Relaxed surfaces of BiNa3O4 (P2/c)

Miller indices refer to the conventional cell with roughly a = 5.8 Å, b = 6.6 Å, c = 5.6 Å, beta = 109.8°. A slab's termination, or an adsorbate's site, needn't be the most stable one. Unless it was free, the lattice is the bulk crystal's, which may come from another functional.

A (10-1) slab (6 Bi, 18 Na and 24 O atoms), relaxed in r2SCAN+rVV10:
48
Lattice="6.5766 0 0 0 6.6427 0 0 0 26.8644" pbc="T T F"
O 2.173 2.25 7.411
O 5.924 6.056 7.382
Na 4.043 0.848 7.519
Na 4.091 4.065 7.515
Na 0.725 4.157 7.53
Bi 0.676 0.911 7.7
O 5.792 2.372 7.679
O 2.292 5.959 7.802
O 0.846 0.711 9.796
O 3.863 4.323 9.818
Na 2.355 2.536 9.919
Na 5.609 2.687 9.942
Bi 2.364 5.722 9.922
Na 5.643 5.788 9.93
O 0.855 4.337 10
O 3.853 0.677 10.108
O 2.423 5.96 12.079
O 5.419 2.311 12.197
Na 0.633 0.863 12.254
Bi 3.921 0.914 12.265
O 2.421 2.309 12.338
Na 0.638 3.996 12.264
Na 3.921 4.11 12.267
O 5.425 5.969 12.442
O 3.988 0.674 14.423
O 0.415 4.333 14.526
Na 5.492 2.533 14.597
Na 2.198 2.647 14.601
Bi 5.492 5.729 14.6
Na 2.203 5.78 14.611
O 3.994 4.332 14.668
O 0.413 0.683 14.785
O 5.56 5.966 16.756
Bi 0.473 0.921 16.943
Na 3.77 0.855 16.935
O 1.981 2.305 16.864
Na 3.804 3.956 16.922
Na 0.481 4.106 16.946
O 5.55 2.32 17.047
O 1.99 5.932 17.068
O 0.544 0.684 19.062
O 3.621 4.27 19.185
Bi 2.161 5.732 19.164
Na 2.111 2.486 19.335
Na 5.322 2.577 19.349
Na 5.37 5.794 19.346
O 3.488 0.587 19.482
O 0.663 4.392 19.454

A (021) slab (8 Bi, 24 Na and 32 O atoms), relaxed in r2SCAN+rVV10:
64
Lattice="5.8029 0 0 -1.992 12.5049 0 0 0 27.0037" pbc="T T F"
O 3.1 0.06 7.477
Na -0.826 11.552 7.729
Na 2.143 2.043 7.839
O 0.991 3.836 8.533
O 3.177 10.518 8.586
O 0.143 0.99 8.704
Bi 2.232 12.242 9.096
Na 1.412 9.187 9.238
Na 0.317 5.879 9.283
Bi 5.318 2.905 9.539
O 3.545 1.756 9.842
O 4.319 4.635 9.991
O 0.582 11.172 10.109
O -0.365 7.896 10.162
Na -1.504 9.933 10.521
Na 1.358 0.575 10.736
Na 2.351 3.798 10.717
Na 3.518 6.699 10.759
O 3.044 11.949 11.163
O 0.432 2.608 11.316
O 1.45 5.949 11.429
O 2.205 8.927 11.462
Bi 0.522 7.688 12.005
Bi 1.414 10.929 12.102
Na 4.32 1.503 12.173
Na -0.487 4.576 12.154
O -0.265 9.623 12.608
O 2.452 0.136 12.704
O 4.588 6.706 12.927
O 3.43 3.452 13.113
Na 1.482 2.265 13.382
Na 2.379 5.427 13.509
Na 3.424 8.688 13.494
Na -1.482 11.85 13.622
O 2.373 10.663 13.891
O 1.215 7.409 14.077
O 5.343 1.474 14.3
O 0.265 4.492 14.395
Na 3.475 0.107 14.831
Na 0.487 9.538 14.85
Bi 4.389 3.186 14.902
Bi -0.522 6.427 14.999
O 3.598 5.188 15.542
O 4.353 8.165 15.575
O -0.432 11.507 15.687
O 2.759 2.166 15.841
Na 2.285 7.416 16.245
Na 0.634 1.035 16.267
Na 3.452 10.317 16.287
Na 1.504 4.181 16.483
O 0.365 6.219 16.841
O 5.221 2.943 16.895
O 1.484 9.48 17.013
O 2.258 12.359 17.162
Bi 0.485 11.21 17.465
Na -0.317 8.236 17.721
Na 4.391 4.928 17.765
Bi 3.571 1.873 17.908
O 1.849 0.62 18.299
O 2.626 3.597 18.418
O -0.991 10.279 18.471
Na 3.659 12.071 19.164
Na 0.826 2.562 19.275
O 4.695 1.55 19.526

A (10-1) slab (10 Bi, 30 Na and 40 O atoms), relaxed in r2SCAN+rVV10 with the first 32 atoms held:
80
Lattice="6.5766 0 0 0 6.6427 0 0 0 36.2127" pbc="T T F"
O 3.988 0.675 14.421
O 0.416 4.335 14.527
Na 5.491 2.533 14.601
Na 2.203 2.644 14.601
Bi 5.491 5.729 14.601
Na 2.203 5.782 14.601
O 3.99 4.335 14.674
O 0.417 0.675 14.78
O 5.557 5.968 16.758
Bi 0.483 0.914 16.938
Na 3.771 0.861 16.938
O 1.984 2.308 16.864
Na 3.771 3.999 16.938
Na 0.483 4.11 16.938
O 5.558 2.308 17.011
O 1.986 5.968 17.117
O 0.549 0.675 19.095
O 3.553 4.335 19.201
Na 2.052 2.533 19.275
Na 5.34 2.644 19.275
O 0.551 4.335 19.348
Bi 2.052 5.729 19.275
Na 5.34 5.782 19.275
O 3.555 0.675 19.454
O 2.118 5.968 21.432
O 5.122 2.308 21.539
Na 0.332 0.861 21.612
Bi 3.621 0.914 21.612
Na 0.332 3.999 21.612
Na 3.621 4.11 21.612
O 2.119 2.308 21.685
O 5.124 5.968 21.791
O 2.173 2.25 7.411
O 5.924 6.056 7.382
Na 4.043 0.848 7.519
Na 4.091 4.065 7.515
Na 0.725 4.157 7.53
Bi 0.676 0.911 7.7
O 5.792 2.372 7.679
O 2.292 5.959 7.802
O 0.846 0.711 9.796
O 3.863 4.323 9.818
Na 2.355 2.536 9.919
Na 5.609 2.687 9.942
Bi 2.364 5.722 9.922
Na 5.643 5.788 9.93
O 0.855 4.337 10
O 3.853 0.677 10.108
O 2.423 5.96 12.079
O 5.419 2.311 12.197
Na 0.633 0.863 12.254
Bi 3.921 0.914 12.265
O 2.421 2.309 12.338
Na 0.638 3.996 12.264
Na 3.921 4.11 12.267
O 5.425 5.969 12.442
O 3.687 0.674 23.771
Na 5.19 2.533 23.946
Na 1.897 2.647 23.949
O 0.114 4.333 23.874
Bi 5.191 5.729 23.948
O 3.692 4.332 24.016
Na 1.902 5.78 23.959
O 0.112 0.683 24.134
O 5.259 5.966 26.104
O 1.68 2.305 26.212
Bi 0.171 0.921 26.291
Na 3.469 0.855 26.283
Na 3.503 3.956 26.27
Na 0.18 4.106 26.294
O 5.248 2.32 26.395
O 1.689 5.932 26.417
O 0.243 0.684 28.411
O 3.319 4.27 28.534
Bi 1.859 5.732 28.513
Na 1.81 2.486 28.683
Na 5.021 2.577 28.698
Na 5.068 5.794 28.694
O 3.187 0.587 28.831
O 0.362 4.392 28.802
